Relaxed surfaces of Sr3NOF (Pnma)

Miller indices refer to the conventional cell with roughly a = 7.4 Å, b = 3.7 Å, c = 15.8 Å. A slab's termination, or an adsorbate's site, needn't be the most stable one. Unless it was free, the lattice is the bulk crystal's, which may come from another functional.

A (001) slab (4 F, 4 N, 4 O and 12 Sr atoms), relaxed in r2SCAN:
24
Lattice="3.722 0 0 0 7.4581 0 0 0 28.5938" pbc="T T F"
Sr 0.93 1.099 7.786
Sr 0.93 4.486 7.8
F 2.791 6.515 7.813
N 2.791 2.791 7.887
O 0.93 0.919 10.323
Sr 2.791 2.778 10.316
O 0.93 4.658 10.343
Sr 2.791 6.535 10.423
Sr 0.93 4.782 12.892
Sr 0.93 0.778 13.004
F 2.791 2.821 13.011
N 2.791 6.452 12.973
N 0.93 1.006 15.621
F 0.93 4.637 15.583
Sr 2.791 6.68 15.59
Sr 2.791 2.677 15.702
Sr 0.93 0.923 18.171
O 2.791 2.8 18.251
Sr 0.93 4.68 18.278
O 2.791 6.539 18.271
N 0.93 4.667 20.707
F 0.93 0.944 20.781
Sr 2.791 2.972 20.793
Sr 2.791 6.359 20.808

A (210) slab (16 F, 16 N, 16 O and 48 Sr atoms), relaxed in r2SCAN:
96
Lattice="10.5374 0 0 0 15.7738 0 0 0 23.5214" pbc="T T F"
Sr 7.763 1.439 7.743
Sr 2.495 6.448 7.743
Sr 10.379 9.189 7.672
Sr 5.11 14.471 7.672
Sr 2.773 1.282 7.878
F 10.439 1.342 7.875
Sr 5.258 3.845 7.943
Sr 10.527 4.042 7.943
F 5.17 6.545 7.875
Sr 8.042 6.605 7.878
F 2.667 9.125 7.852
N 7.92 9.238 7.918
Sr 5.415 9.335 7.873
Sr 7.935 11.727 7.921
Sr 2.667 11.934 7.921
Sr 0.147 14.325 7.873
N 2.652 14.423 7.918
F 7.935 14.536 7.852
N 5.356 1.303 7.962
O 7.916 3.853 7.982
O 2.647 4.034 7.982
N 0.088 6.584 7.962
O 0.048 11.771 7.973
O 5.317 11.89 7.973
F 7.909 1.294 10.316
F 2.64 6.593 10.316
Sr 5.184 1.359 10.397
O 5.278 3.909 10.422
O 0.009 3.978 10.422
Sr 10.453 6.528 10.397
F 0.03 9.189 10.408
N 5.228 9.22 10.371
Sr 7.811 9.171 10.376
O 2.648 11.805 10.419
O 7.917 11.855 10.419
N 10.497 14.44 10.371
Sr 2.543 14.49 10.376
F 5.298 14.471 10.408
Sr 0.114 1.278 10.526
N 2.691 1.328 10.499
Sr 2.634 3.847 10.477
Sr 7.903 4.04 10.477
Sr 5.383 6.609 10.526
N 7.959 6.558 10.499
Sr 2.733 9.276 10.489
Sr 5.286 11.753 10.463
Sr 0.017 11.908 10.463
Sr 8.002 14.384 10.489
Sr 2.535 1.39 13.033
Sr 7.804 6.497 13.033
N 2.578 9.215 13.023
Sr 5.155 9.164 12.996
Sr 2.634 11.734 13.045
Sr 7.903 11.927 13.045
N 7.847 14.445 13.023
Sr 10.423 14.496 12.996
F 5.239 1.303 13.113
Sr 7.995 1.284 13.145
O 2.621 3.919 13.102
Sr 10.52 3.866 13.058
Sr 5.252 4.021 13.058
O 7.889 3.968 13.102
Sr 2.726 6.603 13.145
F 10.508 6.584 13.113
Sr 0.085 9.246 13.124
O 10.528 11.796 13.099
O 5.26 11.864 13.099
Sr 5.353 14.414 13.124
N 0.04 1.333 13.151
N 5.309 6.554 13.151
F 7.897 9.181 13.206
F 2.628 14.48 13.206
O 5.221 3.884 15.548
O 10.489 4.003 15.548
O 7.89 11.739 15.539
O 2.621 11.921 15.539
N 7.886 1.351 15.604
Sr 10.391 1.448 15.648
Sr 7.871 3.84 15.6
Sr 2.602 4.047 15.6
Sr 5.122 6.438 15.648
N 2.617 6.536 15.604
Sr 2.496 9.169 15.643
F 5.367 9.229 15.646
N 10.45 9.19 15.559
Sr 0.01 11.732 15.578
Sr 5.279 11.929 15.578
F 0.099 14.431 15.646
N 5.181 14.471 15.559
Sr 7.764 14.492 15.643
F 2.602 1.238 15.67
F 7.871 6.649 15.67
Sr 5.427 1.302 15.85
Sr 0.158 6.585 15.85
Sr 8.043 9.326 15.779
Sr 2.774 14.335 15.779

A (001) slab (8 F, 8 N, 8 O and 24 Sr atoms), relaxed in r2SCAN with the first 24 atoms held:
48
Lattice="3.722 0 0 0 7.4581 0 0 0 44.3676" pbc="T T F"
N 0.93 1 15.628
F 0.93 4.633 15.607
Sr 2.791 6.68 15.587
Sr 2.791 2.666 15.704
Sr 0.93 0.924 18.145
O 2.791 2.798 18.221
Sr 0.93 4.654 18.336
O 2.791 6.527 18.26
Sr 2.791 6.395 20.777
F 0.93 0.904 20.873
Sr 2.791 2.951 20.894
N 0.93 4.729 20.853
N 2.791 2.729 23.515
Sr 0.93 4.507 23.474
F 2.791 6.554 23.494
Sr 0.93 1.063 23.591
Sr 2.791 2.805 26.032
O 0.93 0.931 26.108
O 0.93 4.66 26.146
Sr 2.791 6.534 26.223
Sr 0.93 4.792 28.664
N 2.791 6.459 28.74
Sr 0.93 0.778 28.781
F 2.791 2.825 28.76
Sr 0.93 1.094 7.786
Sr 0.93 4.481 7.8
F 2.791 6.51 7.812
N 2.791 2.787 7.888
O 0.93 0.913 10.32
Sr 2.791 2.773 10.315
O 0.93 4.656 10.345
Sr 2.791 6.53 10.421
Sr 0.93 4.777 12.896
Sr 0.93 0.773 13.001
F 2.791 2.814 13.008
N 2.791 6.448 12.968
N 0.93 1.01 31.4
F 0.93 4.644 31.36
Sr 2.791 6.685 31.366
Sr 2.791 2.681 31.472
Sr 0.93 0.929 33.947
O 2.791 2.803 34.022
O 2.791 6.545 34.047
Sr 0.93 4.685 34.052
N 0.93 4.671 36.48
F 0.93 0.948 36.556
Sr 2.791 2.977 36.567
Sr 2.791 6.364 36.581
